Relaxed crystal structures

NaSrZrSbO6 (F-43m), relaxed in r2SCAN:
{"group": "F-43m", "cell": {"a": 8.065}, "sites": [["Na", "4a", 0, 0, 0], ["Sr", "4b", 0.5, 0.5, 0.5], ["Zr", "4c", 0.25, 0.25, 0.25], ["Sb", "4d", 0.75, 0.75, 0.75], ["O", "24g", 0.5062, 0.25, 0.25]]}

SrZrO3 (Pnma), relaxed in r2SCAN:
{"group": "Pbnm", "cell": {"a": 5.793, "b": 5.84, "c": 8.209}, "sites": [["Sr", "4c", 0.0067, 0.5306, 0.25], ["Zr", "4a", 0, 0, 0], ["O", "4c", -0.0744, -0.0187, 0.25], ["O", "8d", 0.2143, 0.2855, 0.0393]]}

SrBeSiO4 (P63), relaxed in r2SCAN:
{"group": "P6_3", "cell": {"a": 4.83, "c": 8.333}, "sites": [["Sr", "2a", 0, 0, 0.25], ["Be", "2b", "1/3", "2/3", 0.0691], ["Si", "2b", "1/3", "2/3", 0.4585], ["O", "2b", "1/3", "2/3", 0.264], ["O", "6c", 0.357, 0.3558, 0.0153]]}

Li2SrSiO4 (I-42m), relaxed in r2SCAN:
{"group": "I-42m", "cell": {"a": 5.164, "c": 6.667}, "sites": [["Sr", "2b", 0, 0, 0.5], ["Si", "2a", 0, 0, 0], ["Li", "4d", 0, 0.5, 0.25], ["O", "8i", 0.1833, 0.1833, 0.1428]]}

SrSiB2O6 (P1), relaxed in r2SCAN:
{"group": "P1", "cell": {"a": 4.946, "b": 4.462, "c": 4.971, "alpha": 96.1, "beta": 107.84, "gamma": 92.91}, "sites": [["Sr", "1a", 0, 0, 0], ["Si", "1a", 0.6376, 0.4789, 0.3564], ["B", "1a", 0.2266, 0.7615, 0.531], ["B", "1a", 0.4175, 0.3199, 0.7654], ["O", "1a", 0.5201, 0.2355, 0.065], ["O", "1a", -0.0661, 0.6282, 0.3352], ["O", "1a", 0.4128, 0.7287, 0.3561], ["O", "1a", 0.1958, 0.0854, 0.5923], ["O", "1a", 0.6696, 0.3333, 0.654], ["O", "1a", 0.3077, 0.6127, 0.7798]]}

SrB2O4 (C2/c), relaxed in r2SCAN:
{"group": "C2/c", "cell": {"a": 12.483, "b": 4.326, "c": 6.568, "beta": 104.28}, "sites": [["Sr", "4e", 0, 0.2619, 0.25], ["B", "8f", 0.1941, 0.8346, 0.2097], ["O", "8f", 0.0907, 0.7393, 0.138], ["O", "8f", 0.2107, 0.1545, 0.2408]]}

SrBeSiO4 (I-4), relaxed in r2SCAN:
{"group": "I-4", "cell": {"a": 5.027, "c": 6.938}, "sites": [["Sr", "2b", 0, 0, 0.5], ["Si", "2a", 0, 0, 0], ["Be", "2c", 0, 0.5, 0.25], ["O", "8g", 0.1105, 0.2437, 0.1321]]}

SrAlBO4 (I-4), relaxed in r2SCAN:
{"group": "I-4", "cell": {"a": 5.007, "c": 7.041}, "sites": [["Sr", "2b", 0, 0, 0.5], ["Al", "2a", 0, 0, 0], ["B", "2c", 0, 0.5, 0.25], ["O", "8g", 0.1006, 0.2739, 0.1358]]}
